Relaxed point defects in La2MgO4 (Cmce)

Each is one defect in a periodic cell, named by the atoms that it adds and removes. Nearby atoms may have rearranged, and its site needn't be the most stable one. Unless it was free, the lattice is the bulk crystal's, which may come from another functional.

One La vacancy (La23Mg12O48, charge -3), relaxed in r2SCAN:
83
Lattice="0 0 -11.1994 8.2654 6.2348 -5.5997 8.2654 -6.2348 -5.5997" pbc="T T T"
O 15.094 -0.278 -21.042
O 13.486 2.207 -19.975
Mg 13.792 0.106 -19.605
O 12.389 0.179 -18.192
O 15.074 0 -18.112
O 10.932 -2.213 -17.055
La 13.783 -1.715 -16.847
Mg 11.021 0.043 -16.791
Mg 8.266 -6.149 -16.75
La 8.264 1.724 -16.702
La 13.835 1.691 -16.725
O 11.081 2.218 -16.485
O 12.381 -0.213 -15.384
O 6.891 -0.085 -15.399
O 9.639 -0.079 -15.401
O 15.148 -0.129 -15.379
O 8.259 2.328 -14.318
La 5.675 -1.771 -13.984
La 10.853 -1.776 -13.984
Mg 13.765 -0.058 -13.992
Mg 8.266 0.087 -13.991
La 5.481 1.718 -14.041
La 11.054 1.716 -14.042
La 8.266 4.751 -13.894
O 8.27 -1.99 -13.687
O 5.344 3.974 -13.623
O 11.185 3.973 -13.624
O 4.127 0.138 -12.587
O 12.407 0.142 -12.586
O 15.145 0.106 -12.589
O 6.878 0.265 -12.603
O 9.657 0.267 -12.605
O 5.641 -2.246 -11.592
O 10.897 -2.247 -11.589
O 8.268 3.999 -11.396
La 8.267 -1.77 -11.322
La 2.728 -1.716 -11.28
La 13.794 -1.713 -11.28
Mg 8.265 -6.161 -11.186
Mg 5.516 -0.002 -11.207
Mg 11.016 0.005 -11.206
La 2.727 1.707 -11.132
La 8.267 1.713 -11.135
La 13.821 1.71 -11.133
O 5.494 2.195 -10.903
O 11.027 2.196 -10.9
O 8.262 -4.036 -10.776
O 1.436 -0.27 -9.842
O 4.143 -0.244 -9.806
O 6.883 -0.182 -9.807
O 9.647 -0.177 -9.809
O 12.387 -0.243 -9.804
O 3.046 2.207 -8.778
O 5.5 -4.016 -8.691
O 11.037 -4.016 -8.694
O 8.257 2.191 -8.722
La 5.516 1.732 -8.479
La 11.017 1.731 -8.481
La 8.263 -4.503 -8.355
Mg 8.266 -0.011 -8.409
Mg 2.738 0.11 -8.405
La 8.266 4.517 -8.354
La 5.474 -1.69 -8.32
La 11.052 -1.691 -8.32
O 8.276 -2.167 -8.089
O 5.62 4.02 -8.112
O 10.907 4.022 -8.113
O 4.143 0.182 -6.994
O 6.888 0.171 -6.997
O 9.646 0.181 -6.999
O 1.457 0.004 -6.911
O 8.282 3.98 -5.966
O 5.59 -2.21 -5.855
O 8.24 -4.025 -5.72
La 8.265 -1.736 -5.688
La 2.747 -1.717 -5.649
Mg 5.51 0.04 -5.592
La 2.697 1.689 -5.523
O 5.461 2.219 -5.288
O 4.148 -0.21 -4.187
O 1.381 -0.125 -4.177
Mg 2.766 -0.054 -2.792
O 1.39 0.125 -1.386

One Mg vacancy (La24Mg11O48, charge -2), loosely relaxed in r2SCAN:
83
Lattice="0 0 -11.1994 8.2654 6.2348 -5.5997 8.2654 -6.2348 -5.5997" pbc="T T T"
O 15.132 -0.153 -20.94
Mg 13.746 0.028 -19.58
O 12.386 0.2 -18.187
O 15.143 0.199 -18.188
O 10.966 -2.24 -17.145
La 13.799 -1.72 -16.866
Mg 11.018 0.002 -16.799
La 8.262 1.661 -16.712
La 13.797 1.72 -16.738
O 8.248 -3.867 -16.502
O 10.986 2.239 -16.444
O 6.879 -0.173 -15.384
O 9.649 -0.163 -15.386
O 12.382 -0.202 -15.406
O 15.139 -0.192 -15.413
O 5.495 -4.013 -14.326
O 11.026 -4.012 -14.32
O 8.262 2.227 -14.299
La 8.268 -4.587 -14.174
Mg 8.264 -0.011 -13.985
Mg 13.746 -0.026 -14.017
La 5.504 1.715 -14.043
La 11.025 1.717 -14.041
La 8.268 4.563 -14.018
La 5.526 -1.727 -13.916
La 10.998 -1.729 -13.916
O 8.272 -2.231 -13.685
O 5.478 4.028 -13.669
O 11.055 4.029 -13.671
O 15.134 0.142 -12.657
O 4.132 0.19 -12.594
O 6.883 0.173 -12.605
O 9.649 0.172 -12.607
O 12.398 0.194 -12.593
O 8.256 4.048 -11.582
O 5.64 -2.231 -11.519
O 10.899 -2.229 -11.516
La 8.263 -1.738 -11.254
La 2.552 -1.656 -11.233
La 13.966 -1.652 -11.239
Mg 5.504 0.001 -11.199
Mg 11.026 0.004 -11.198
La 2.561 1.653 -11.154
La 8.267 1.742 -11.154
La 13.982 1.657 -11.163
Mg 8.265 6.234 -11.199
O 5.638 2.233 -10.873
O 10.88 2.234 -10.869
O 8.272 -4.044 -10.817
O 4.132 -0.184 -9.804
O 6.882 -0.174 -9.791
O 9.646 -0.172 -9.792
O 12.397 -0.185 -9.804
O 1.397 -0.142 -9.739
O 5.488 -4.027 -8.732
O 11.057 -4.026 -8.735
O 8.255 2.233 -8.716
La 5.53 1.729 -8.473
La 11.008 1.727 -8.475
La 8.264 -4.564 -8.384
Mg 2.784 0.028 -8.379
Mg 8.265 0.014 -8.411
La 5.498 -1.713 -8.348
La 11.028 -1.713 -8.347
La 8.263 4.594 -8.216
O 8.274 -2.226 -8.103
O 5.494 4.015 -8.074
O 11.033 4.015 -8.07
O 1.39 0.19 -6.986
O 4.146 0.207 -6.989
O 6.882 0.164 -7.011
O 9.651 0.178 -7.013
O 5.549 -2.238 -5.95
O 8.281 3.869 -5.893
La 2.733 -1.72 -5.667
La 8.268 -1.659 -5.687
Mg 5.512 -0.002 -5.599
La 2.731 1.722 -5.538
O 5.56 2.241 -5.247
O 1.389 -0.198 -4.211
O 4.145 -0.202 -4.209
Mg 2.783 -0.023 -2.818
O 1.399 0.158 -1.456

One Mg vacancy (La24Mg11O48, charge -1, atomic moments summing to 0.9 μB), relaxed in r2SCAN:
83
Lattice="0 0 -11.1994 8.2654 6.2348 -5.5997 8.2654 -6.2348 -5.5997" pbc="T T T"
O 15.161 -0.141 -20.955
Mg 13.756 0.025 -19.572
O 12.387 0.195 -18.193
O 15.146 0.191 -18.19
O 10.991 -2.232 -17.145
La 13.792 -1.725 -16.861
Mg 11.022 0.003 -16.797
La 8.262 1.662 -16.711
La 13.788 1.727 -16.733
O 8.25 -3.853 -16.476
O 11.012 2.232 -16.45
O 6.877 -0.171 -15.383
O 9.651 -0.164 -15.384
O 12.386 -0.201 -15.401
O 15.145 -0.182 -15.408
O 5.519 -4.02 -14.321
O 10.999 -4.02 -14.321
O 8.265 2.216 -14.279
La 8.266 -4.553 -14.141
La 5.506 1.716 -14.053
La 11.024 1.715 -14.054
Mg 8.264 -0.009 -13.983
Mg 13.756 -0.023 -14.024
La 8.264 4.537 -13.974
La 5.529 -1.725 -13.921
La 10.997 -1.726 -13.92
O 8.27 -2.212 -13.668
O 5.517 4.031 -13.68
O 11.017 4.031 -13.682
O 15.163 0.135 -12.64
O 4.103 0.189 -12.59
O 6.872 0.173 -12.602
O 9.659 0.17 -12.604
O 12.429 0.196 -12.589
O 8.256 4.04 -11.561
O 5.612 -2.225 -11.524
O 10.933 -2.224 -11.523
La 2.565 -1.681 -11.245
La 8.262 -1.734 -11.248
La 13.955 -1.677 -11.246
Mg 5.485 0.001 -11.198
Mg 11.045 0.002 -11.198
La 2.572 1.68 -11.152
La 13.968 1.682 -11.153
La 8.266 1.74 -11.147
O 5.6 2.227 -10.875
O 10.912 2.228 -10.874
O 8.274 -4.038 -10.839
O 4.101 -0.188 -9.809
O 6.87 -0.172 -9.792
O 9.659 -0.17 -9.794
O 12.428 -0.187 -9.807
O 1.367 -0.136 -9.755
O 5.524 -4.029 -8.717
O 11.019 -4.03 -8.719
O 8.255 2.215 -8.726
La 5.536 1.729 -8.476
La 11.002 1.728 -8.478
La 8.264 -4.536 -8.425
Mg 2.775 0.025 -8.373
Mg 8.266 0.011 -8.413
La 5.505 -1.715 -8.345
La 11.021 -1.716 -8.345
La 8.265 4.559 -8.249
O 8.273 -2.215 -8.116
O 5.523 4.022 -8.074
O 11.008 4.022 -8.074
O 1.385 0.179 -6.989
O 4.144 0.205 -6.996
O 6.879 0.164 -7.013
O 9.653 0.177 -7.014
O 5.521 -2.23 -5.948
O 8.279 3.855 -5.917
La 2.742 -1.725 -5.662
La 8.267 -1.66 -5.685
Mg 0 -0.001 -5.599
Mg 5.508 -0.001 -5.599
La 2.738 1.727 -5.535
O 5.539 2.234 -5.253
O 1.384 -0.188 -4.208
O 4.142 -0.197 -4.205
Mg 2.774 -0.022 -2.825
O 1.369 0.146 -1.441

One interstitial O atom (La24Mg12O49, charge -2), loosely relaxed in r2SCAN:
85
Lattice="0 0 -11.1994 8.2654 6.2348 -5.5997 8.2654 -6.2348 -5.5997" pbc="T T T"
O 15.111 -0.126 -20.967
O 13.418 2.188 -20.096
Mg 13.727 0.06 -19.598
O 12.387 0.221 -18.178
O 15.145 0.159 -18.172
O 11.038 -2.18 -16.975
La 13.771 -1.665 -16.839
Mg 11.02 0.132 -16.783
Mg 8.236 -6.202 -16.748
La 8.305 -1.684 -16.746
La 8.247 1.734 -16.706
La 13.83 1.814 -16.719
O 8.149 -4.014 -16.54
O 10.851 2.241 -16.475
O 6.843 -0.196 -15.358
O 15.143 -0.186 -15.383
O 12.379 -0.049 -15.37
O 9.627 0.059 -15.406
O 11.013 -4.009 -14.266
O 8.117 2.224 -14.204
O 8.704 -2.117 -14.15
La 8.243 -4.415 -14.011
La 11.031 -1.721 -13.998
Mg 8.253 -0.025 -13.998
Mg 13.77 0.048 -13.986
La 5.511 1.716 -14.025
La 10.957 1.702 -14.036
La 8.19 4.575 -13.896
La 5.435 -1.774 -13.84
O 11.076 4.05 -13.751
O 5.518 4.035 -13.627
O 6.87 -3.138 -12.576
O 6.878 -0.076 -12.561
O 15.143 0.083 -12.575
O 4.147 0.2 -12.561
O 9.609 0.202 -12.586
O 12.38 0.221 -12.581
O 10.935 -2.2 -11.543
O 8.279 4.03 -11.513
La 8.316 -1.77 -11.311
La 13.771 -1.686 -11.239
Mg 10.992 -0.017 -11.192
La 13.748 1.77 -11.188
Mg 8.279 -6.214 -11.137
La 2.707 -1.714 -11.133
Mg 5.49 -0.023 -11.137
La 2.769 1.707 -11.1
La 8.236 1.72 -11.111
O 5.022 -2.135 -10.963
O 5.644 2.232 -10.93
O 10.932 2.233 -10.919
O 8.546 -4.057 -10.65
O 12.354 -0.296 -9.791
O 6.886 -0.212 -9.764
O 9.626 -0.125 -9.776
O 1.342 -0.125 -9.744
O 4.105 0.102 -9.743
O 8.232 2.247 -8.69
O 5.675 -4.016 -8.595
O 11.054 -4.001 -8.604
La 10.987 1.749 -8.483
La 5.422 -1.699 -8.393
Mg 8.253 -0.043 -8.361
Mg 2.722 0.114 -8.352
La 5.514 1.722 -8.428
La 8.278 -4.461 -8.345
La 10.985 -1.676 -8.275
La 8.231 4.554 -8.295
O 5.476 4.032 -8.099
O 8.382 -2.175 -7.998
O 11.061 4.037 -7.995
O 4.115 0.208 -6.964
O 6.878 0.214 -6.962
O 9.642 0.175 -6.983
O 1.372 0.185 -6.939
O 5.412 -2.171 -5.927
O 8.192 4.039 -5.835
La 2.748 -1.684 -5.662
Mg 5.489 -0.037 -5.575
La 2.749 1.74 -5.447
O 5.477 2.254 -5.23
O 4.1 -0.134 -4.175
O 1.373 -0.28 -4.127
Mg 2.752 -0.029 -2.742
O 1.375 0.195 -1.337

One interstitial O atom (La24Mg12O49, charge -1, atomic moments summing to 0.9 μB), loosely relaxed in r2SCAN:
85
Lattice="0 0 -11.1994 8.2654 6.2348 -5.5997 8.2654 -6.2348 -5.5997" pbc="T T T"
Mg 16.501 0.021 -22.357
O 15.121 -0.079 -20.956
O 13.377 2.208 -20.064
Mg 13.728 0.061 -19.584
O 12.391 0.236 -18.156
O 15.153 0.228 -18.173
O 11.149 -2.192 -16.993
La 13.756 -1.683 -16.825
Mg 11.01 0.103 -16.763
La 8.239 1.739 -16.708
La 13.864 1.797 -16.736
O 8.189 -4.003 -16.512
O 10.749 2.222 -16.438
O 6.842 -0.169 -15.357
O 15.137 -0.213 -15.388
O 9.627 -0.138 -15.37
O 12.388 0.02 -15.366
O 10.896 -4.01 -14.278
O 8.189 2.211 -14.228
La 8.316 -4.508 -14.049
La 11.071 -1.709 -13.968
Mg 8.235 0.023 -13.975
Mg 13.777 0.083 -13.987
La 5.497 1.721 -14.032
La 10.946 1.715 -14.025
O 8.547 -2.089 -13.946
La 8.169 4.544 -13.896
La 5.403 -1.742 -13.845
O 11.137 4.042 -13.732
O 5.59 4.049 -13.627
O 7.024 -3.046 -12.725
O 6.871 0.015 -12.551
O 15.141 0.092 -12.578
O 4.14 0.207 -12.573
O 9.616 0.219 -12.571
O 12.392 0.254 -12.576
O 10.94 -2.184 -11.543
O 8.273 4.029 -11.516
La 8.356 -1.735 -11.256
O 5.045 -2.178 -11.176
La 2.7 -1.729 -11.155
La 13.77 -1.684 -11.246
Mg 11.006 0.029 -11.181
Mg 5.489 -0.026 -11.145
La 2.776 1.711 -11.111
La 8.22 1.725 -11.099
La 13.753 1.762 -11.137
O 5.628 2.229 -10.898
O 10.957 2.24 -10.895
O 8.513 -4.056 -10.657
O 6.881 -0.268 -9.763
O 12.368 -0.294 -9.786
O 1.343 -0.183 -9.75
O 9.64 -0.096 -9.759
O 4.114 0.056 -9.747
O 5.728 -3.999 -8.66
O 8.154 2.237 -8.665
O 11.078 -3.997 -8.638
La 10.989 1.747 -8.463
La 8.275 -4.471 -8.364
La 5.432 -1.714 -8.361
Mg 8.252 -0.033 -8.362
Mg 2.737 0.053 -8.36
La 5.528 1.715 -8.431
La 11 -1.683 -8.263
La 8.252 4.556 -8.297
O 5.357 4.034 -8.112
O 8.419 -2.18 -8.01
O 10.965 4.049 -8.006
O 1.373 0.131 -6.955
O 4.112 0.231 -6.964
O 6.869 0.161 -6.967
O 9.631 0.155 -6.96
O 5.455 -2.181 -5.921
O 8.158 4.04 -5.842
La 2.745 -1.694 -5.655
La 8.242 -1.68 -5.593
Mg 5.481 -0.011 -5.57
Mg 0.012 -0.002 -5.545
La 2.735 1.739 -5.464
O 5.492 2.248 -5.24
O 4.09 -0.157 -4.178
O 1.37 -0.243 -4.135
Mg 2.738 -0.004 -2.746
O 1.372 0.207 -1.335

One interstitial La atom (La25Mg12O48, charge +3), loosely relaxed in r2SCAN:
85
Lattice="0 0 -11.1994 8.2654 6.2348 -5.5997 8.2654 -6.2348 -5.5997" pbc="T T T"
O 15.229 -0.226 -20.918
O 13.602 2.189 -19.638
Mg 13.788 -0.249 -19.546
O 12.38 -0.114 -18.236
O 15.147 0.183 -18.2
O 10.8 -2.302 -17.132
Mg 10.969 -0.249 -16.928
La 13.694 1.704 -16.891
La 13.818 -1.734 -16.84
O 11.154 2.193 -16.837
Mg 8.311 6.161 -16.785
O 8.246 -4.106 -16.379
O 9.528 -0.23 -15.558
O 6.805 -0.16 -15.485
O 12.287 -0.199 -15.425
O 15.077 -0.08 -15.408
La 10.654 1.504 -14.552
O 8.246 2.125 -14.497
La 5.501 1.676 -14.193
Mg 8.181 -0.076 -14.089
O 10.736 3.842 -14.074
La 11.015 -1.776 -13.954
Mg 13.7 0.096 -14.01
La 8.275 4.416 -13.969
La 8.412 -4.593 -13.93
La 5.482 -1.705 -13.947
O 8.229 -2.224 -13.757
O 13.63 -2.134 -13.717
O 5.694 3.933 -13.738
O 9.643 0.101 -12.717
O 6.856 0.255 -12.695
O 4.113 0.114 -12.637
O 15.116 0.102 -12.559
O 12.38 0.579 -12.634
La 12.378 2.981 -12.638
O 11.134 -2.129 -11.558
O 5.647 -2.173 -11.442
La 8.316 -1.71 -11.383
O 8.202 4.044 -11.38
La 13.744 -1.777 -11.317
La 2.732 -1.705 -11.328
Mg 5.502 0.145 -11.292
Mg 11.056 0.094 -11.263
Mg 8.197 -6.143 -11.194
La 8.297 1.701 -11.18
O 8.428 -4.008 -11.051
La 2.727 1.679 -11.075
O 10.899 2.275 -10.87
O 5.369 2.232 -10.847
La 14.103 1.507 -10.725
O 6.983 -0.014 -9.971
O 9.678 -0.084 -9.868
O 1.421 -0.159 -9.789
O 4.176 -0.157 -9.821
O 12.469 -0.197 -9.848
O 5.592 -3.961 -8.803
O 11.118 -4 -8.824
La 5.839 -1.568 -8.817
O 8.059 2.228 -8.618
La 8.198 -4.529 -8.5
Mg 8.295 0.091 -8.48
La 5.468 1.778 -8.465
O 2.832 2.136 -8.453
La 10.934 -1.73 -8.434
Mg 2.784 -0.246 -8.38
La 11.059 1.706 -8.381
O 8.29 -2.188 -8.288
La 8.171 4.529 -8.291
O 10.85 4.066 -8.232
O 6.803 0.04 -7.146
O 9.611 0.18 -7.075
O 4.114 -0.675 -7.038
O 1.426 0.042 -6.923
O 8.268 4.012 -5.918
La 8.217 -1.818 -5.7
Mg 5.443 -0.25 -5.694
La 8.092 1.643 -5.746
O 5.759 -2.398 -5.609
La 2.757 1.786 -5.612
O 5.4 2.131 -5.626
La 2.388 -1.566 -5.251
O 4.048 -0.148 -4.258
O 1.241 -0.014 -4.1
Mg 2.725 0.148 -2.784
O 1.373 0.255 -1.378

One interstitial Mg atom (La24Mg13O48, charge +2), loosely relaxed in r2SCAN:
85
Lattice="0 0 -11.1994 8.2654 6.2348 -5.5997 8.2654 -6.2348 -5.5997" pbc="T T T"
O 15.169 -0.146 -20.94
Mg 13.726 0.122 -19.57
O 12.358 0.349 -18.166
O 15.078 0.215 -18.108
O 11.134 -2.19 -17.043
Mg 10.995 0.124 -16.764
Mg 8.328 6.076 -16.763
La 13.677 -1.716 -16.703
La 13.788 1.738 -16.673
O 8.42 -4.078 -16.48
O 10.905 2.391 -16.358
O 9.642 -0.228 -15.402
O 15.154 -0.126 -15.351
O 6.898 -0.044 -15.439
O 12.389 -0.045 -15.36
Mg 9.645 3.599 -15.399
O 5.577 -4.02 -14.385
O 8.389 2.391 -14.439
O 10.862 -4.079 -14.325
La 8.262 -4.485 -14.082
La 5.611 -1.718 -14.099
La 5.499 1.738 -14.126
La 10.995 -1.737 -13.974
Mg 13.806 -0.036 -13.959
Mg 8.292 0.127 -14.036
La 11.154 1.623 -13.87
O 8.151 -2.189 -13.76
O 10.99 3.934 -13.669
O 5.514 4.048 -13.565
La 7.936 4.639 -13.583
O 4.212 0.209 -12.696
O 9.665 0.141 -12.614
O 15.206 0.073 -12.56
O 6.931 0.353 -12.631
O 12.456 0.081 -12.532
O 5.512 -2.188 -11.635
O 10.951 -2.233 -11.568
La 3.086 -1.597 -11.619
La 8.248 -1.711 -11.31
La 13.792 -1.702 -11.272
O 8.25 4.032 -11.282
Mg 11.026 -0.1 -11.187
Mg 5.561 0.121 -11.231
Mg 8.245 -6.091 -11.131
La 2.761 1.749 -11.121
La 8.303 1.691 -11.074
La 13.829 1.702 -11.14
O 11.03 2.173 -10.966
O 8.185 -3.987 -10.877
O 5.437 2.216 -10.817
O 4.116 -0.146 -9.862
O 1.378 -0.659 -9.799
O 6.897 -0.223 -9.835
O 9.642 -0.16 -9.802
O 12.389 -0.224 -9.765
O 11.105 -3.991 -8.723
O 5.551 -4.024 -8.558
O 8.249 2.173 -8.634
La 5.462 1.701 -8.459
La 10.986 1.688 -8.528
La 8.262 -4.523 -8.401
Mg 2.694 -0.156 -8.437
Mg 8.261 -0.099 -8.414
La 8.313 4.512 -8.39
La 5.492 -1.703 -8.326
La 11.037 -1.715 -8.295
O 11.036 4.032 -8.32
O 5.419 4.023 -8.188
O 8.343 -2.233 -8.035
O 6.832 0.079 -7.068
O 1.297 0.141 -7.021
O 4.084 0.076 -7.042
O 9.623 0.146 -6.988
O 8.304 3.932 -5.931
O 5.607 -2.212 -5.813
La 8.133 1.622 -5.728
La 2.708 -1.724 -5.612
La 8.292 -1.737 -5.631
Mg 5.482 -0.035 -5.642
La 2.763 1.713 -5.598
O 5.471 2.212 -5.441
O 4.132 -0.128 -4.252
O 1.377 -0.055 -4.2
Mg 2.776 0.14 -2.87
O 1.461 0.14 -1.379

O in place of one La atom (La23Mg12O49, charge -1, atomic moments summing to 1.7 μB), loosely relaxed in r2SCAN:
84
Lattice="0 0 -11.1994 8.2654 6.2348 -5.5997 8.2654 -6.2348 -5.5997" pbc="T T T"
O 15.093 -0.274 -21.038
O 13.455 2.224 -19.992
Mg 13.794 0.147 -19.61
O 12.384 0.226 -18.186
O 15.074 -0.004 -18.119
O 11.06 -2.237 -17.084
La 13.795 -1.723 -16.872
Mg 8.263 -6.195 -16.75
Mg 11.011 0.012 -16.773
La 13.821 1.695 -16.712
La 8.268 1.75 -16.705
O 10.877 2.182 -16.413
O 6.897 -0.29 -15.367
O 9.631 -0.292 -15.36
O 12.406 -0.154 -15.388
O 15.165 -0.151 -15.374
O 8.728 -3.094 -14.559
O 8.227 2.213 -14.237
La 5.363 -1.74 -13.954
La 11.156 -1.746 -13.969
Mg 13.79 0.007 -13.99
Mg 8.258 0.138 -14.011
La 5.512 1.726 -14.014
La 11.027 1.722 -14.011
La 8.268 4.784 -13.889
O 7.995 -2.496 -13.678
O 5.344 3.974 -13.657
O 11.152 3.985 -13.679
O 6.91 -0.033 -12.608
O 9.62 0.006 -12.616
O 12.397 0.137 -12.599
O 15.15 0.109 -12.585
O 4.132 0.183 -12.595
O 5.404 -2.258 -11.506
O 10.994 -2.269 -11.519
O 8.309 4.008 -11.411
Mg 8.266 -6.142 -11.197
La 2.74 -1.739 -11.234
La 13.796 -1.729 -11.245
Mg 5.521 -0.051 -11.209
Mg 11.014 -0.047 -11.213
La 8.26 1.744 -11.163
La 8.289 -1.706 -11.099
La 2.733 1.688 -11.129
La 13.794 1.702 -11.139
O 5.673 2.165 -10.971
O 10.929 2.157 -10.976
O 8.208 -4.007 -10.789
O 1.438 -0.251 -9.838
O 4.149 -0.185 -9.802
O 6.892 -0.222 -9.792
O 9.645 -0.186 -9.795
O 12.382 -0.203 -9.802
O 3.134 2.217 -8.773
O 5.485 -4.045 -8.674
O 11.019 -4.041 -8.689
O 8.273 2.184 -8.731
La 5.546 1.701 -8.488
La 11.006 1.695 -8.493
La 8.264 -4.522 -8.388
Mg 8.268 0.011 -8.391
Mg 2.742 0.15 -8.408
La 8.271 4.527 -8.355
La 5.435 -1.722 -8.317
La 11.097 -1.725 -8.307
O 8.283 -2.181 -8.168
O 5.516 4.024 -8.125
O 11.014 4.021 -8.122
O 6.908 0.145 -6.97
O 9.631 0.134 -6.972
O 4.154 0.184 -6.993
O 1.456 0.037 -6.924
O 8.251 3.982 -5.95
O 5.5 -2.23 -5.898
O 8.244 -4.059 -5.729
La 2.711 -1.725 -5.679
La 8.266 -1.698 -5.749
Mg 5.519 -0.006 -5.578
La 2.741 1.674 -5.521
O 5.581 2.184 -5.228
O 4.121 -0.163 -4.19
O 1.365 -0.117 -4.173
Mg 2.74 0.025 -2.788
O 1.38 0.104 -1.382

O in place of one La atom (La23Mg12O49, charge -2, atomic moments summing to 0.9 μB), relaxed in r2SCAN:
84
Lattice="0 0 -11.1994 8.2654 6.2348 -5.5997 8.2654 -6.2348 -5.5997" pbc="T T T"
O 15.098 -0.305 -21.04
O 13.448 2.218 -19.976
Mg 13.796 0.139 -19.613
O 12.384 0.168 -18.195
O 15.078 0.023 -18.124
O 10.951 -2.238 -17.09
La 13.824 -1.724 -16.878
Mg 11.018 0.03 -16.784
Mg 8.257 -6.123 -16.745
La 8.244 1.702 -16.701
La 13.797 1.68 -16.714
O 11.075 2.184 -16.425
O 6.883 -0.292 -15.372
O 9.636 -0.194 -15.385
O 12.399 -0.199 -15.389
O 15.151 -0.138 -15.38
O 8.727 -3.068 -14.506
O 8.252 2.219 -14.259
La 11.082 -1.769 -13.991
Mg 13.778 -0.038 -13.988
Mg 8.261 0.069 -14.002
La 5.514 1.705 -14.031
La 11.003 1.691 -14.019
La 5.403 -1.751 -13.943
La 8.269 4.77 -13.897
O 8.141 -2.162 -13.676
O 5.369 3.958 -13.655
O 11.157 3.966 -13.671
O 15.15 -0.042 -12.587
O 4.132 0.108 -12.588
O 6.899 0.071 -12.597
O 9.632 0.074 -12.605
O 12.404 0.186 -12.591
O 5.544 -2.267 -11.506
O 11.027 -2.26 -11.533
O 8.193 3.988 -11.43
Mg 8.26 -6.149 -11.189
La 2.691 -1.744 -11.235
La 13.773 -1.72 -11.25
Mg 5.52 -0.072 -11.201
Mg 11.011 -0.029 -11.213
La 8.263 1.714 -11.159
La 8.266 -1.74 -11.108
La 2.812 1.684 -11.126
La 13.824 1.726 -11.149
O 5.52 2.152 -10.963
O 10.861 2.176 -10.946
O 8.317 -4.022 -10.781
O 1.432 -0.211 -9.84
O 4.142 -0.224 -9.794
O 6.886 -0.228 -9.789
O 9.646 -0.184 -9.796
O 12.384 -0.202 -9.807
O 3.114 2.203 -8.785
O 11.092 -4.042 -8.689
O 8.196 2.182 -8.727
O 5.565 -4.044 -8.642
La 5.534 1.709 -8.479
La 11.01 1.704 -8.497
La 8.233 -4.513 -8.353
Mg 8.268 -0.011 -8.389
Mg 2.73 0.154 -8.4
La 5.414 -1.717 -8.31
La 11.082 -1.728 -8.319
La 8.275 4.522 -8.346
O 8.382 -2.177 -8.182
O 5.467 4.01 -8.123
O 10.996 4.026 -8.118
O 6.893 0.062 -6.98
O 4.144 0.229 -6.987
O 9.64 0.206 -6.985
O 1.455 -0.013 -6.907
O 8.425 3.93 -5.961
O 5.353 -2.214 -5.887
O 7.998 -4.027 -5.829
La 2.742 -1.731 -5.662
La 8.302 -1.744 -5.728
Mg 5.511 -0.02 -5.581
La 2.691 1.679 -5.513
O 5.671 2.189 -5.26
O 1.361 -0.159 -4.163
O 4.121 -0.143 -4.189
Mg 2.742 0.013 -2.784
O 1.39 0.179 -1.37

O in place of one Mg atom (La24Mg11O49, charge +2, atomic moments summing to 1.8 μB), loosely relaxed in r2SCAN:
84
Lattice="0 0 -11.1994 8.2654 6.2348 -5.5997 8.2654 -6.2348 -5.5997" pbc="T T T"
O 15.169 -0.184 -20.976
Mg 13.773 -0.016 -19.551
O 15.148 0.149 -18.184
O 12.388 0.165 -18.19
O 11.003 -2.205 -17.123
La 13.75 -1.719 -16.861
Mg 11.02 -0.004 -16.794
La 13.754 1.724 -16.772
La 8.261 1.652 -16.705
O 11.093 2.201 -16.456
O 8.259 -3.85 -16.411
O 6.889 -0.156 -15.395
O 12.381 -0.216 -15.38
O 9.638 -0.142 -15.398
O 15.169 -0.146 -15.389
O 5.514 -4.018 -14.275
O 11.017 -4.019 -14.277
O 8.255 2.21 -14.254
La 8.264 -4.53 -14.073
Mg 13.775 -0.04 -14.052
Mg 8.264 0.022 -13.994
La 5.477 1.709 -14.047
La 11.06 1.711 -14.05
La 5.543 -1.708 -13.929
La 10.98 -1.708 -13.929
La 8.267 4.517 -13.932
O 8.274 -2.19 -13.661
O 5.5 4.012 -13.693
O 11.016 4.011 -13.69
O 6.839 0.168 -12.608
O 9.69 0.165 -12.61
O 15.377 0.201 -12.58
O 3.964 0.174 -12.545
O 12.564 0.18 -12.546
O 5.472 -2.2 -11.518
O 11.099 -2.203 -11.518
O 8.261 4.011 -11.447
La 8.254 -1.675 -11.283
La 2.689 -1.762 -11.228
La 13.825 -1.76 -11.228
Mg 5.439 0.004 -11.207
Mg 11.088 0.002 -11.208
La 8.267 1.706 -11.184
Mg 8.265 6.197 -11.211
La 2.706 1.76 -11.065
La 13.823 1.76 -11.064
O 8.272 -3.987 -10.964
O 5.413 2.214 -10.879
O 11.1 2.212 -10.879
O 1.359 -0.177 -9.777
O 4.067 -0.184 -9.79
O 9.68 -0.162 -9.819
O 12.459 -0.173 -9.789
O 6.844 -0.149 -9.815
O 8.27 2.157 -8.804
La 8.262 -4.397 -8.67
O 5.612 -4.055 -8.697
O 10.907 -4.055 -8.694
La 5.517 1.718 -8.464
La 11.012 1.714 -8.464
La 8.265 4.4 -8.47
Mg 2.756 -0.017 -8.352
Mg 8.265 0.014 -8.431
La 5.516 -1.721 -8.339
La 11.015 -1.72 -8.341
O 8.257 -2.154 -8.177
O 5.673 4.052 -8.065
O 10.873 4.052 -8.069
O 1.382 0.149 -6.984
O 4.142 0.169 -6.993
O 6.882 0.189 -7.015
O 9.647 0.189 -7.016
O 8.265 -6.192 -6.171
O 8.29 3.847 -6.005
O 5.511 -2.205 -5.922
La 2.778 -1.721 -5.662
La 8.264 -1.666 -5.68
Mg 5.509 -0.004 -5.595
La 2.773 1.721 -5.572
O 5.46 2.2 -5.255
O 1.359 -0.154 -4.189
O 4.145 -0.201 -4.183
Mg 2.753 -0.035 -2.853
O 1.151 0.206 -1.382
